Relaxed structures from a DFT study of these cases:
- an O vacancy with added N near the interface of amorphous Al2O3 on amorphous InGaZn4O7
- an O vacancy near the interface of amorphous Al2O3 on amorphous InGaZn4O7

They can include metastable forms and reference structures, such as a clean host or a free molecule. Learned potentials proposed many of the starting structures, and made any amorphous part.

A periodic cell (Al52Ga11In11NO154Zn44, charge +2, net moment 1 μB), relaxed in r2SCAN:
273
Lattice="11 0 0 0 11 0 0 0 25.5228" pbc="T T T"
O 2.183 0.422 0.057
Al 3.607 1.477 0.136
O 8.56 7.757 0.201
Zn 0.557 1.38 0.31
N 5.43 4.291 0.358
Zn 2.214 7.095 0.439
Al 10.864 4.581 0.471
Zn 10.529 7.943 0.542
Zn 5.051 8.628 0.469
Ga 6.637 0.565 0.574
O 7.028 9.799 0.676
O 3.175 8.921 0.804
In 7.835 5.805 0.895
Zn 8.64 2.364 1.442
O 2.991 5.689 1.436
O 6.067 7.211 1.42
O 3.948 2.027 1.762
O 10.432 1.627 1.885
O 6.886 1.457 2.149
O 0.878 7.659 2.107
O 7.847 4.018 2.206
O 10.975 4.515 2.237
In 7.753 8.493 2.192
In 5.742 3.295 2.428
Zn 4.5 6.54 2.397
Zn 1.44 5.774 2.675
O 8.766 6.65 2.659
Zn 2.375 8.97 2.696
Zn 10.762 10.941 2.844
O 9.566 9.409 2.954
O 1.705 10.758 3.019
Ga 3.076 1.025 3.1
Zn 0.383 2.805 3.254
O 4.87 4.965 3.436
Zn 10.522 7.749 3.607
O 3.827 7.961 3.612
O 6.973 9.635 3.698
O 4.454 0.043 3.802
In 9.014 4.847 3.785
Zn 6.366 0.664 3.876
O 2.198 2.478 3.893
O 5.526 2.553 4.452
O 2.008 5.519 4.518
Zn 5.267 9.017 4.47
Ga 8.691 10.065 4.626
O 10.325 0.201 4.812
O 10.26 3.387 4.793
In 3.448 3.89 4.777
Zn 5.745 5.837 4.937
O 0.979 8.412 4.862
O 10.03 6.32 5.088
Zn 2.667 7.352 5.106
O 7.593 5.093 5.35
Zn 1.028 10.348 5.334
O 7.714 0.482 5.372
O 6.403 7.473 5.601
Zn 4.369 0.627 5.683
In 0.447 4.86 5.818
O 9.006 8.658 5.761
Zn 9.491 1.617 5.933
Ga 8.165 6.928 5.968
O 2.522 0.309 6.16
In 6.508 3.297 6.233
O 4.707 4.695 6.173
O 5.052 9.824 6.224
O 1.935 3.62 6.678
In 10.805 7.966 6.655
O 3.353 7.75 6.846
Zn 6.681 10.835 6.914
Zn 1.601 1.694 7.019
O 5.47 1.502 7.06
O 8.265 2.51 7.149
Zn 5.446 8.214 7.282
Zn 2.973 9.652 7.345
O 0.864 9.567 7.389
O 0.661 6.196 7.476
O 10.79 1.525 7.58
O 8.842 6.966 7.754
Zn 4.752 5.135 8.052
Zn 2.445 6.82 8.23
O 6.31 4.046 8.27
O 6.802 9.594 8.382
Zn 9.783 2.903 8.529
Ga 2.052 3.859 8.544
O 5.674 6.779 8.543
Zn 4.302 1.207 8.574
Zn 0.137 10.875 8.606
Zn 7.064 2.342 8.784
O 2.647 2.149 8.915
Zn 7.363 5.64 8.882
O 3.923 10.323 8.921
Zn 10.307 5.747 8.963
O 3.179 5.144 9.172
In 8.388 8.54 9.215
O 8.861 4.491 9.326
O 0.461 4.014 9.409
O 9.613 10.158 9.643
O 5.764 1.377 9.928
O 2.411 7.744 9.853
O 8.642 2.049 10.043
Zn 5.734 10.226 10.034
O 1.227 10.979 10.232
O 10.478 7.17 10.26
O 7.581 7.064 10.437
Zn 5.581 7.289 10.397
In 2.899 9.616 10.665
Ga 8.636 0.374 10.761
In 2.199 1.698 10.972
Ga 1.127 7.27 11.044
Ga 8.481 3.674 11.078
Zn 3.516 5.112 11.21
O 4.816 8.851 11.236
O 7.293 10.262 11.214
O 6.659 3.896 11.311
Ga 5.482 2.46 11.366
Zn 0.478 4.378 11.367
Zn 10.861 10.003 11.378
O 3.789 3.192 11.605
Zn 9.039 6.919 11.731
O 3.52 0.312 11.802
O 9.675 4.912 11.808
O 4.988 6.127 11.924
O 1.75 5.768 12.02
O 1.244 8.822 12.031
O 9.794 0.389 12.177
O 0.769 2.632 12.153
Zn 6.513 5.279 12.731
O 9.439 8.608 12.661
O 8.468 2.612 12.843
Zn 4.756 7.821 12.934
Zn 7.82 9.597 12.938
O 5.685 1.564 13.082
Ga 10.201 1.961 13.111
Al 4.161 0.521 13.395
O 8.052 6.175 13.56
Zn 9.723 5.229 13.746
Zn 0.064 8.565 13.65
O 3.047 7.512 13.844
Zn 4.281 3.28 13.873
Al 2.021 6.063 13.966
O 6.402 8.288 14.016
Ga 7.121 2.387 14.064
Zn 1.593 2.611 14.118
O 2.704 4.409 14.188
O 0.24 6.63 14.157
O 3.246 1.647 14.294
O 10.526 3.638 14.333
O 6.161 4.023 14.275
O 4.275 9.96 14.302
O 0.203 1.178 14.401
O 7.269 10.639 14.53
O 1.275 9.567 14.832
Al 7.641 7.29 14.876
Al 2.902 8.893 14.906
Al 5.868 9.708 15.113
Al 0.384 10.927 15.533
O 7.795 1.867 15.728
O 9.119 7.716 15.811
Al 8.2 0.172 15.903
O 4.36 5.692 15.92
O 1.83 6.029 15.95
Al 10.742 3.678 16.049
Al 5.851 4.701 15.983
Al 0.153 6.687 15.977
O 9.739 10.337 15.97
O 4.566 3.231 16.139
Al 2.964 4.42 16.06
O 6.924 6.281 16.146
O 1.495 3.219 16.207
O 10.085 5.334 16.449
O 6.53 8.876 16.541
O 5.317 0.131 16.551
O 3.213 8.392 16.567
O 0.952 0.472 17.024
O 7.313 4.083 16.983
Al 9.709 8.88 16.993
Al 4.799 1.762 17.069
O 0.321 8.131 17.062
O 9.845 2.759 17.192
Al 8.452 5.413 17.235
Al 3.481 6.5 17.305
Al 1.622 1.955 17.462
Al 7.941 2.465 17.508
O 7.779 0.029 17.669
Al 6.408 7.459 17.656
O 3.044 4.747 17.841
Al 1.906 8.622 17.767
Al 6.175 10.213 17.807
O 3.28 1.482 17.973
O 6.112 2.24 18.229
O 5.056 6.507 18.298
O 7.862 6.686 18.401
O 2.449 7.206 18.616
O 9.335 9.255 18.707
O 1.08 2.921 18.845
O 5.878 8.843 18.845
O 9.153 4.558 18.917
O 2.079 9.965 18.854
Al 10.169 3.041 19.035
O 8.76 1.876 19.102
Al 8.887 0.084 19.256
Al 3.154 0.3 19.289
Al 2.443 4.144 19.326
Al 5.7 3.157 19.665
O 4.832 10.885 19.688
Al 8.091 5.6 19.796
O 3.917 3.245 20.029
Al 5.153 6.106 20.009
O 6.447 4.808 20.054
O 1.179 5.242 20.078
Al 9.791 8.241 20.105
O 10.546 0.137 20.242
O 0.538 8.243 20.169
Al 1.994 6.959 20.311
Al 4.842 8.987 20.303
Al 1.035 9.997 20.423
O 7.627 10.803 20.539
O 3.583 5.771 20.663
O 9.062 6.71 20.742
O 2.183 0.446 20.763
O 10.573 2.978 20.895
O 3.148 8.564 20.941
O 5.746 7.454 20.961
Al 6.028 0.41 21.064
O 5.856 2.178 21.112
Al 0.66 4.262 21.41
Al 10.751 1.355 21.612
O 9.278 9.004 21.623
Al 4.169 2.797 21.805
O 5.356 9.785 21.863
O 2.331 3.715 22.055
O 1.818 6.728 22.14
Al 8.361 10.431 22.163
Al 8.797 7.25 22.429
O 0.836 10.009 22.363
Al 2.289 0.355 22.535
O 9.279 0.99 22.502
Al 3.382 5.538 22.486
O 3.967 1.166 22.59
O 4.91 4.309 22.653
Al 5.69 8.085 22.677
Al 2.826 8.234 22.713
O 6.776 0.414 22.918
O 1.047 1.639 22.938
O 10.852 4.8 22.921
O 8.016 5.605 22.889
O 4.238 7.117 23.105
O 7.861 3.261 23.21
Al 6.579 4.522 23.226
O 7.37 7.953 23.159
O 10.337 7.478 23.349
Al 9.198 4.459 23.546
Al 10.556 9.295 23.472
O 3.158 9.99 23.515
Al 4.978 10.742 23.494
Al 7.992 1.567 23.561
Al 0.83 6.419 23.671
Al 1.737 3.258 23.769
O 8.864 9.915 23.878
O 2.348 5.177 24.016
O 1.882 7.955 24.24
O 5.656 9.159 24.238
O 3.183 2.798 24.654
Al 7.604 8.936 24.67
O 5.054 0.623 25.116
O 6.403 4.822 25.059
O 0.249 9.613 25.145
Al 2.081 9.674 25.067
O 0.572 3.207 25.154
O 8.024 1.494 25.291
O 9.229 4.57 25.311
O 0.375 6.167 25.436
Zn 3.551 4.555 25.459

A periodic cell (Al52Ga11In11NO154Zn44, charge +1), relaxed in r2SCAN:
273
Lattice="11 0 0 0 11 0 0 0 25.5228" pbc="T T T"
Zn 3.598 4.452 -0.001
Al 3.625 1.346 0.063
Zn 0.551 1.332 0.209
N 5.481 3.993 0.185
O 8.562 7.749 0.191
Al 10.693 4.581 0.363
Zn 2.241 6.985 0.394
Zn 10.52 7.904 0.437
Zn 5.092 8.643 0.384
Ga 6.653 0.509 0.515
O 7 9.732 0.588
In 7.576 5.802 0.684
O 3.21 8.857 0.794
Zn 8.623 2.311 1.433
O 6.018 7.201 1.442
O 2.966 5.614 1.459
O 3.972 1.84 1.723
O 10.434 1.564 1.846
O 6.881 1.376 2.123
O 7.798 3.993 2.093
O 0.866 7.621 2.097
In 7.75 8.461 2.131
O 10.856 4.482 2.158
In 5.705 3.229 2.274
Zn 4.458 6.508 2.377
Zn 1.352 5.714 2.601
O 8.708 6.623 2.601
Zn 2.369 8.898 2.631
Zn 10.727 10.902 2.8
O 9.544 9.377 2.97
Ga 3.053 0.957 3.073
O 1.68 10.678 3.066
Zn 0.336 2.788 3.178
O 4.862 4.898 3.374
Zn 10.479 7.682 3.531
O 3.807 7.915 3.631
In 8.956 4.831 3.664
O 6.96 9.607 3.669
Zn 6.324 0.636 3.845
O 2.166 2.438 3.823
O 4.409 10.991 3.855
O 5.522 2.513 4.378
Zn 5.275 8.955 4.44
O 1.951 5.488 4.473
Ga 8.667 10.026 4.612
O 10.207 3.37 4.734
In 3.416 3.867 4.68
O 10.299 0.177 4.803
Zn 5.727 5.779 4.868
O 0.936 8.381 4.86
O 9.96 6.317 5.068
Zn 2.624 7.323 5.093
Zn 1.049 10.332 5.192
O 7.562 5.039 5.293
O 7.696 0.46 5.367
O 6.347 7.405 5.612
Zn 4.318 0.542 5.717
In 0.384 4.837 5.77
O 8.919 8.657 5.822
Zn 9.45 1.588 5.916
Ga 8.129 6.875 5.934
O 4.657 4.644 6.121
O 2.463 0.248 6.189
In 6.465 3.254 6.164
O 5.103 9.781 6.202
In 10.758 7.961 6.604
O 1.851 3.591 6.66
O 3.309 7.764 6.856
Zn 6.679 10.813 6.917
Zn 1.537 1.663 7.007
O 5.423 1.469 7.052
O 8.208 2.479 7.144
Zn 5.376 8.202 7.284
O 0.603 6.188 7.44
Zn 2.798 9.62 7.437
O 0.781 9.516 7.466
O 10.718 1.505 7.578
O 8.744 6.894 7.751
Zn 4.696 5.107 7.995
O 6.285 4.054 8.213
Zn 2.375 6.799 8.226
O 6.734 9.565 8.41
Zn 9.736 2.888 8.55
Ga 1.997 3.838 8.523
O 5.609 6.756 8.531
Zn 4.25 1.194 8.583
Zn 0.057 10.865 8.63
Zn 7.011 2.35 8.78
O 2.572 2.115 8.882
Zn 7.32 5.635 8.86
Zn 10.262 5.741 8.941
O 3.872 10.301 8.928
O 3.132 5.131 9.13
In 8.372 8.506 9.181
O 8.809 4.486 9.338
O 0.408 4.019 9.4
O 9.517 10.167 9.663
O 2.361 7.742 9.847
O 5.713 1.397 9.927
O 8.572 2.054 10.056
Zn 5.693 10.225 10.072
O 10.417 7.175 10.238
O 1.17 10.977 10.248
O 7.525 7.066 10.423
Zn 5.518 7.268 10.399
In 2.846 9.611 10.699
Ga 8.564 0.387 10.807
In 2.153 1.704 10.98
Ga 1.067 7.276 11.04
Ga 8.427 3.685 11.105
Zn 3.461 5.112 11.235
O 4.776 8.84 11.24
O 6.604 3.92 11.324
O 7.201 10.321 11.301
Ga 5.417 2.485 11.379
Zn 0.413 4.405 11.367
Zn 10.787 10.003 11.406
O 3.711 3.19 11.484
Zn 8.975 6.947 11.745
O 3.501 0.316 11.8
O 9.611 4.946 11.828
O 4.939 6.145 11.939
O 1.696 5.782 12.023
O 1.189 8.824 12.029
O 0.724 2.67 12.144
O 9.768 0.435 12.178
O 9.403 8.665 12.621
Zn 6.473 5.307 12.764
O 8.449 2.647 12.859
Zn 4.742 7.845 12.989
Zn 7.741 9.585 13.012
O 5.646 1.625 13.105
Ga 10.183 1.999 13.128
Al 4.133 0.533 13.406
O 8.008 6.241 13.591
Zn 0.009 8.591 13.682
Zn 9.667 5.277 13.787
O 3.005 7.535 13.853
Al 1.992 6.077 14.006
Ga 7.113 2.426 14.101
Zn 1.579 2.687 14.135
Zn 4.314 3.269 14.058
O 6.351 8.325 14.092
O 2.725 4.434 14.196
O 0.202 6.674 14.192
O 3.203 1.667 14.272
O 6.187 4.078 14.318
O 4.233 9.98 14.318
O 0.22 1.233 14.385
O 10.513 3.712 14.375
O 7.211 10.644 14.584
O 1.24 9.617 14.823
Al 2.861 8.915 14.93
Al 7.581 7.315 14.963
Al 5.792 9.765 15.246
Al 0.37 10.995 15.539
O 7.803 1.894 15.745
O 9.07 7.817 15.82
O 1.795 6.007 15.944
O 9.715 10.417 15.938
Al 8.133 0.185 15.96
Al 5.892 4.78 16.047
O 4.343 5.706 15.99
Al 0.159 6.72 16.026
O 4.588 3.254 16.139
Al 10.751 3.768 16.098
Al 2.948 4.457 16.119
O 1.491 3.256 16.233
O 6.828 6.374 16.221
O 5.329 0.16 16.538
O 10.092 5.411 16.562
O 3.192 8.41 16.577
O 6.386 8.902 16.688
O 0.905 0.531 17.046
O 7.389 4.151 16.973
Al 9.735 8.966 16.962
Al 4.833 1.786 17.087
O 0.334 8.189 17.059
O 9.848 2.854 17.233
Al 3.526 6.503 17.403
Al 1.615 1.997 17.508
Al 7.956 2.525 17.518
Al 8.541 5.367 17.526
O 7.739 0.028 17.71
Al 6.431 7.461 17.79
Al 1.925 8.651 17.818
O 3.282 1.532 17.92
O 3.054 4.744 17.903
Al 6.083 10.249 17.965
O 6.159 2.329 18.192
O 5.037 6.55 18.427
O 7.793 6.604 18.562
O 2.431 7.203 18.623
O 9.474 9.427 18.662
O 2.211 10.035 18.831
O 1.092 2.942 18.904
O 8.78 1.905 19.096
Al 10.197 3.07 19.094
O 9.177 4.574 19.08
O 5.984 8.822 19.069
Al 8.941 0.143 19.233
Al 3.321 0.344 19.237
O 5.081 0.125 19.312
Al 2.499 4.184 19.45
Al 5.736 3.101 19.704
O 3.931 3.115 20.07
O 6.46 4.691 20.051
O 1.143 5.289 20.071
Al 8.193 5.614 20.145
Al 5.201 5.936 20.078
Al 9.999 8.496 20.058
O 0.727 8.404 20.153
O 10.673 0.246 20.258
Al 2.032 6.961 20.333
Al 1.181 10.139 20.416
O 9.345 6.98 20.469
O 3.575 5.593 20.629
Al 5.041 8.653 20.564
O 7.753 10.81 20.55
Al 6.099 0.349 20.84
O 2.446 0.424 20.786
O 10.542 3.022 20.938
O 3.312 8.344 20.984
O 5.883 2.066 21.13
O 5.86 7.168 21.192
Al 0.585 4.349 21.422
O 9.502 9.172 21.644
Al 10.753 1.422 21.667
O 5.306 9.992 21.662
Al 4.224 2.633 21.816
O 2.208 3.748 22.049
O 8.384 5.532 22.03
O 1.842 6.637 22.148
Al 9.038 7.284 22.193
Al 8.402 10.487 22.221
O 0.945 10.072 22.361
O 9.25 1.112 22.529
Al 3.294 5.336 22.494
Al 2.351 0.318 22.581
O 3.955 1.157 22.772
O 4.726 4.089 22.759
Al 2.978 8.072 22.756
O 1.072 1.618 22.945
O 6.845 0.326 23.006
O 10.812 4.8 22.971
O 7.643 7.888 23.044
Al 5.964 7.229 23.081
O 4.215 6.824 23.17
Al 8.985 4.566 23.342
O 10.445 7.489 23.281
O 7.587 3.362 23.37
Al 10.615 9.308 23.376
Al 5.075 10.584 23.384
O 3.26 9.851 23.494
Al 7.923 1.647 23.562
Al 0.83 6.357 23.667
Al 1.652 3.263 23.782
Al 6.062 4.194 23.92
O 8.956 9.933 23.893
O 2.293 5.084 24.092
O 5.761 8.867 24.095
O 6.561 5.859 24.205
O 1.948 7.865 24.239
Al 7.699 8.881 24.569
O 3.039 2.748 24.783
Al 2.123 9.576 25.015
O 5.056 0.422 25.088
O 0.412 3.163 25.124
O 9.086 4.728 25.13
O 0.298 9.541 25.089
O 8.04 1.472 25.289
O 0.35 6.147 25.436
O 2.175 0.328 25.514

A periodic cell (Al52Ga11In11NO154Zn44, charge +1), relaxed in r2SCAN:
273
Lattice="11 0 0 0 11 0 0 0 25.5228" pbc="T T T"
Al 3.63 1.442 0.094
O 8.554 7.669 0.232
Zn 0.567 1.357 0.254
N 6.165 4.254 0.26
Al 10.763 4.586 0.373
Zn 5.062 8.578 0.42
Ga 6.657 0.48 0.546
Zn 2.185 7.091 0.455
Zn 10.503 7.904 0.494
O 7.04 9.722 0.64
O 3.184 8.904 0.783
In 7.702 5.664 0.927
Zn 8.661 2.208 1.509
O 2.977 5.687 1.476
O 6.037 7.241 1.469
O 3.971 1.962 1.732
O 10.477 1.541 1.869
O 6.864 1.359 2.134
O 0.867 7.636 2.11
O 10.923 4.484 2.159
In 7.747 8.428 2.183
In 5.778 3.252 2.335
O 7.947 3.832 2.302
Zn 4.494 6.542 2.404
Zn 1.375 5.726 2.648
O 8.656 6.548 2.665
Zn 2.391 8.942 2.679
Zn 10.782 10.869 2.842
O 9.564 9.352 2.962
O 1.722 10.727 2.981
Ga 3.084 0.997 3.08
Zn 0.381 2.791 3.197
O 4.918 4.928 3.371
Zn 10.533 7.721 3.616
O 3.817 7.945 3.632
O 6.975 9.605 3.688
O 4.439 0.019 3.827
O 2.203 2.463 3.85
In 9.027 4.797 3.802
Zn 6.346 0.643 3.881
O 5.529 2.546 4.413
O 2.017 5.49 4.485
Zn 5.278 8.99 4.469
Ga 8.671 10.031 4.615
In 3.485 3.865 4.702
O 10.31 0.166 4.807
O 10.305 3.352 4.789
Zn 5.776 5.799 4.887
O 0.973 8.396 4.885
O 10.051 6.296 5.071
Zn 2.656 7.327 5.108
O 7.705 0.456 5.375
O 7.608 5.072 5.377
Zn 0.998 10.323 5.367
O 6.383 7.439 5.601
Zn 4.338 0.58 5.701
In 0.475 4.836 5.807
O 8.989 8.627 5.761
Zn 9.485 1.593 5.93
Ga 8.148 6.904 5.968
O 4.701 4.687 6.132
O 2.492 0.28 6.186
In 6.492 3.27 6.216
O 5.057 9.796 6.229
O 1.94 3.603 6.692
In 10.786 7.936 6.661
O 3.326 7.739 6.858
Zn 6.671 10.819 6.92
Zn 1.589 1.687 7.036
O 5.443 1.485 7.054
O 8.248 2.487 7.148
Zn 5.422 8.189 7.281
O 0.824 9.545 7.418
Zn 2.931 9.628 7.381
O 0.649 6.171 7.478
O 10.771 1.511 7.589
O 8.831 6.952 7.757
Zn 4.729 5.128 8.014
Zn 2.423 6.807 8.248
O 6.287 4.038 8.251
O 6.79 9.591 8.402
Zn 9.759 2.891 8.536
Zn 4.283 1.205 8.584
Ga 2.039 3.852 8.556
O 5.651 6.765 8.55
Zn 0.112 10.868 8.631
Zn 7.042 2.342 8.79
O 2.62 2.135 8.924
Zn 7.336 5.629 8.886
O 3.901 10.319 8.934
Zn 10.292 5.737 8.969
O 3.172 5.139 9.169
In 8.382 8.531 9.216
O 8.839 4.487 9.332
O 0.445 4.01 9.423
O 9.582 10.162 9.668
O 5.738 1.391 9.939
O 2.385 7.751 9.862
Zn 5.72 10.227 10.049
O 8.613 2.053 10.055
O 10.457 7.168 10.262
O 1.203 10.981 10.255
O 7.561 7.067 10.441
Zn 5.558 7.285 10.406
In 2.878 9.621 10.688
Ga 8.61 0.382 10.791
In 2.172 1.706 10.992
Ga 8.457 3.683 11.091
Ga 1.103 7.279 11.058
Zn 3.492 5.118 11.232
O 4.797 8.851 11.246
O 6.634 3.914 11.325
O 7.255 10.294 11.255
Ga 5.445 2.484 11.375
Zn 0.452 4.398 11.38
Zn 10.827 10.004 11.409
O 3.746 3.197 11.574
Zn 9.014 6.935 11.749
O 3.503 0.321 11.819
O 9.646 4.928 11.826
O 4.966 6.139 11.942
O 1.726 5.78 12.037
O 1.224 8.826 12.049
O 9.789 0.422 12.187
O 0.748 2.66 12.174
O 9.429 8.644 12.642
Zn 6.493 5.299 12.758
O 8.458 2.638 12.852
Zn 4.745 7.834 12.962
Zn 7.776 9.582 12.966
O 5.657 1.611 13.1
Ga 10.189 1.988 13.13
Al 4.149 0.534 13.41
O 8.03 6.212 13.579
Zn 0.037 8.572 13.677
Zn 9.681 5.244 13.774
O 3.023 7.524 13.858
Zn 4.293 3.283 13.981
Al 1.997 6.073 14.005
O 6.39 8.313 14.039
Ga 7.112 2.42 14.078
Zn 1.586 2.643 14.143
O 2.688 4.413 14.206
O 0.208 6.642 14.185
O 3.228 1.649 14.317
O 6.171 4.059 14.31
O 4.261 9.971 14.312
O 0.207 1.214 14.407
O 10.493 3.677 14.392
O 7.225 10.673 14.53
O 1.257 9.602 14.836
Al 7.612 7.297 14.932
Al 2.881 8.913 14.915
Al 5.848 9.728 15.161
Al 0.366 10.963 15.541
O 7.794 1.896 15.73
O 9.126 7.739 15.807
Al 8.161 0.192 15.904
O 4.324 5.686 15.936
O 9.708 10.371 15.927
Al 5.871 4.759 16.028
O 1.798 6.038 15.959
Al 0.117 6.711 16.015
O 4.57 3.24 16.143
Al 10.735 3.723 16.108
Al 2.942 4.434 16.095
O 1.481 3.231 16.241
O 6.814 6.348 16.162
O 5.313 0.121 16.559
O 10.103 5.365 16.591
O 3.199 8.417 16.571
O 6.567 8.909 16.575
O 7.342 4.114 17.026
Al 9.707 8.929 16.963
O 0.88 0.513 17.053
Al 4.797 1.762 17.059
O 0.315 8.181 17.063
O 9.815 2.826 17.253
Al 3.475 6.517 17.319
Al 1.608 1.97 17.505
Al 7.915 2.458 17.528
Al 8.552 5.3 17.545
O 7.764 0.1 17.677
Al 6.453 7.433 17.69
Al 1.9 8.654 17.782
O 3.276 1.474 17.945
O 3.034 4.757 17.868
Al 6.173 10.23 17.858
O 6.104 2.235 18.216
O 5.017 6.569 18.312
O 7.792 6.578 18.515
O 2.413 7.214 18.602
O 9.391 9.395 18.663
O 2.124 10.016 18.838
O 1.078 2.929 18.892
O 5.995 8.828 18.887
O 8.746 1.903 19.138
Al 10.169 3.045 19.105
O 9.166 4.556 19.125
Al 8.909 0.138 19.254
Al 3.228 0.315 19.278
Al 2.465 4.182 19.385
O 4.912 10.86 19.605
Al 5.699 3.128 19.675
O 3.895 3.161 20.005
O 6.408 4.74 20.026
Al 5.174 6.036 19.98
O 1.15 5.267 20.08
Al 8.131 5.589 20.148
Al 9.895 8.454 20.069
O 0.626 8.359 20.16
O 10.592 0.192 20.28
Al 1.991 6.974 20.298
Al 4.914 8.9 20.302
Al 1.11 10.082 20.424
O 9.219 6.959 20.522
O 3.58 5.682 20.611
O 7.693 10.814 20.559
O 2.299 0.448 20.786
O 10.56 2.972 20.945
O 5.796 7.369 20.95
O 3.222 8.509 20.919
Al 6.068 0.354 21.025
O 5.819 2.091 21.087
Al 0.631 4.282 21.412
Al 10.758 1.377 21.684
O 9.381 9.121 21.663
Al 4.131 2.691 21.754
O 5.436 9.745 21.824
O 2.283 3.686 22.016
O 8.32 5.494 22.106
O 1.839 6.713 22.111
Al 8.381 10.501 22.217
Al 8.921 7.251 22.255
Al 3.367 5.446 22.449
O 0.872 10.059 22.375
Al 2.31 0.326 22.576
O 9.255 1.088 22.573
O 3.964 1.134 22.667
O 4.764 4.127 22.667
Al 5.777 7.915 22.673
Al 2.896 8.163 22.696
O 6.784 0.421 22.927
O 10.853 4.777 22.937
O 1.075 1.628 22.973
O 4.267 7.02 23.051
O 7.466 7.699 23.181
Al 9.063 4.528 23.341
O 10.38 7.465 23.292
O 7.588 3.375 23.354
Al 10.553 9.28 23.412
O 3.217 9.909 23.485
Al 5.019 10.663 23.462
Al 7.919 1.659 23.583
Al 0.837 6.385 23.645
Al 1.737 3.277 23.77
Al 6.027 4.11 23.888
O 8.844 9.867 23.884
O 2.295 5.143 23.975
O 1.928 7.907 24.22
O 5.733 9.05 24.174
O 3.221 2.86 24.721
Al 7.642 8.807 24.651
O 5.253 5.288 25.022
Al 2.095 9.624 25.018
O 5.067 0.543 25.094
O 9.157 4.701 25.12
O 0.26 9.563 25.102
O 0.554 3.196 25.151
O 8.033 1.46 25.3
O 0.385 6.163 25.424
O 2.198 0.402 25.466
Zn 3.451 4.615 25.505
